Relaxed crystal structures

Lu17Al6RuO36 (P1), relaxed in r2SCAN:
{"group": "P1", "cell": {"a": 9.036, "b": 9.066, "c": 10.416, "alpha": 90.04, "beta": 90.08, "gamma": 119.99}, "sites": [["Ru", "1a", 0.7204, 0.6471, 0.5575], ["Lu", "1a", 0.2978, 0.3996, 0.4621], ["Lu", "1a", 0.4008, 0.1093, 0.5365], ["Lu", "1a", 0.6013, 0.8953, 0.4639], ["Lu", "1a", 0.8936, 0.2956, 0.5367], ["Lu", "1a", 0.102, 0.7048, 0.4614], ["Lu", "1a", 0.3746, 0.9346, 0.8715], ["Lu", "1a", 0.9553, 0.7295, 0.8004], ["Lu", "1a", 0.0643, 0.4395, 0.8703], ["Lu", "1a", 0.2673, 0.2258, 0.7969], ["Lu", "1a", 0.5582, 0.6253, 0.87], ["Lu", "1a", 0.7734, 0.0417, 0.7963], ["Lu", "1a", 0.0421, 0.2692, 0.2034], ["Lu", "1a", 0.6257, 0.0672, 0.1323], ["Lu", "1a", 0.7309, 0.7714, 0.2051], ["Lu", "1a", 0.9341, 0.559, 0.1304], ["Lu", "1a", 0.2266, 0.9589, 0.2045], ["Lu", "1a", 0.4409, 0.3747, 0.1298], ["Al", "1a", -0.0008, 0, 0.0014], ["Al", "1a", 0.0035, 0.0075, 0.4987], ["Al", "1a", 0.6677, 0.342, 0.3385], ["Al", "1a", 0.6648, 0.3301, 0.8318], ["Al", "1a", 0.3301, 0.6671, 0.6681], ["Al", "1a", 0.3337, 0.6671, 0.1667], ["O", "1a", 0.3608, 0.8464, 0.5548], ["O", "1a", 0.6403, 0.1508, 0.4447], ["O", "1a", 0.1553, 0.5141, 0.5551], ["O", "1a", 0.85, 0.4884, 0.4454], ["O", "1a", 0.4924, 0.6378, 0.5569], ["O", "1a", 0.5061, 0.3542, 0.4411], ["O", "1a", 0.0286, 0.198, 0.4023], ["O", "1a", 0.9694, 0.8008, 0.5987], ["O", "1a", 0.8033, 0.8266, 0.4061], ["O", "1a", 0.1965, 0.1689, 0.5981], ["O", "1a", 0.1671, 0.9706, 0.4044], ["O", "1a", 0.8315, 0.0284, 0.5971], ["O", "1a", 0.0265, 0.1816, 0.8897], ["O", "1a", 0.3046, 0.485, 0.7776], ["O", "1a", 0.8169, 0.8457, 0.8893], ["O", "1a", 0.5136, 0.8209, 0.7773], ["O", "1a", 0.1532, 0.9721, 0.8888], ["O", "1a", 0.1767, 0.6939, 0.7784], ["O", "1a", 0.6911, 0.5306, 0.7328], ["O", "1a", 0.6396, 0.1356, 0.9314], ["O", "1a", 0.4681, 0.1612, 0.737], ["O", "1a", 0.8615, 0.5033, 0.9294], ["O", "1a", 0.836, 0.3053, 0.7364], ["O", "1a", 0.4975, 0.3622, 0.9288], ["O", "1a", 0.6943, 0.5153, 0.2194], ["O", "1a", 0.9724, 0.8179, 0.111], ["O", "1a", 0.4846, 0.1791, 0.2216], ["O", "1a", 0.1818, 0.1542, 0.1111], ["O", "1a", 0.8225, 0.3078, 0.2231], ["O", "1a", 0.8456, 0.0264, 0.1134], ["O", "1a", 0.3608, 0.8642, 0.0704], ["O", "1a", 0.3068, 0.4706, 0.2633], ["O", "1a", 0.1358, 0.4969, 0.0687], ["O", "1a", 0.5319, 0.8371, 0.2653], ["O", "1a", 0.5037, 0.6399, 0.0694], ["O", "1a", 0.1636, 0.6944, 0.2637]]}

Lu17Al6CrO36 (P1), relaxed in r2SCAN:
{"group": "P1", "cell": {"a": 9.019, "b": 9.031, "c": 10.386, "alpha": 90.18, "beta": 90.12, "gamma": 120.08}, "sites": [["Cr", "1a", 0.7129, 0.6002, 0.5384], ["Lu", "1a", 0.2995, 0.402, 0.4654], ["Lu", "1a", 0.4052, 0.1099, 0.5366], ["Lu", "1a", 0.605, 0.8881, 0.4655], ["Lu", "1a", 0.8948, 0.2926, 0.5361], ["Lu", "1a", 0.1047, 0.7097, 0.4651], ["Lu", "1a", 0.3737, 0.933, 0.872], ["Lu", "1a", 0.9535, 0.7283, 0.7924], ["Lu", "1a", 0.0652, 0.4401, 0.8694], ["Lu", "1a", 0.2666, 0.2235, 0.7958], ["Lu", "1a", 0.5597, 0.6225, 0.8648], ["Lu", "1a", 0.773, 0.0407, 0.797], ["Lu", "1a", 0.0437, 0.2688, 0.2045], ["Lu", "1a", 0.6258, 0.0679, 0.134], ["Lu", "1a", 0.7307, 0.7717, 0.2033], ["Lu", "1a", 0.9346, 0.5599, 0.1281], ["Lu", "1a", 0.2258, 0.9583, 0.2058], ["Lu", "1a", 0.4415, 0.3755, 0.1271], ["Al", "1a", -0.0005, -0.0015, -0.0002], ["Al", "1a", -0.0028, -0.0031, 0.5002], ["Al", "1a", 0.6695, 0.3415, 0.3376], ["Al", "1a", 0.666, 0.3305, 0.8291], ["Al", "1a", 0.3357, 0.6675, 0.6667], ["Al", "1a", 0.3341, 0.667, 0.1672], ["O", "1a", 0.3638, 0.8484, 0.5552], ["O", "1a", 0.6427, 0.1532, 0.4445], ["O", "1a", 0.157, 0.5144, 0.5523], ["O", "1a", 0.8439, 0.4963, 0.4559], ["O", "1a", 0.5029, 0.6411, 0.5623], ["O", "1a", 0.5256, 0.3757, 0.4535], ["O", "1a", 0.0285, 0.1945, 0.4024], ["O", "1a", 0.9543, 0.7952, 0.5952], ["O", "1a", 0.7977, 0.8151, 0.4033], ["O", "1a", 0.1991, 0.1687, 0.5969], ["O", "1a", 0.1705, 0.9717, 0.406], ["O", "1a", 0.832, 0.0298, 0.5968], ["O", "1a", 0.0271, 0.181, 0.8893], ["O", "1a", 0.3033, 0.4828, 0.7764], ["O", "1a", 0.817, 0.8431, 0.8878], ["O", "1a", 0.5135, 0.8205, 0.7798], ["O", "1a", 0.1521, 0.9701, 0.8872], ["O", "1a", 0.1766, 0.6932, 0.7747], ["O", "1a", 0.6905, 0.5231, 0.7222], ["O", "1a", 0.6404, 0.1364, 0.9328], ["O", "1a", 0.4683, 0.1575, 0.7366], ["O", "1a", 0.8613, 0.5041, 0.9272], ["O", "1a", 0.8375, 0.304, 0.7355], ["O", "1a", 0.4984, 0.3611, 0.9268], ["O", "1a", 0.6948, 0.5143, 0.2197], ["O", "1a", 0.9728, 0.8183, 0.1113], ["O", "1a", 0.4842, 0.1817, 0.228], ["O", "1a", 0.1829, 0.154, 0.1104], ["O", "1a", 0.8252, 0.311, 0.2283], ["O", "1a", 0.8454, 0.0278, 0.1121], ["O", "1a", 0.36, 0.8654, 0.0722], ["O", "1a", 0.3098, 0.4701, 0.2646], ["O", "1a", 0.1359, 0.4967, 0.0692], ["O", "1a", 0.5314, 0.8369, 0.2645], ["O", "1a", 0.5022, 0.6384, 0.0662], ["O", "1a", 0.161, 0.6923, 0.2658]]}
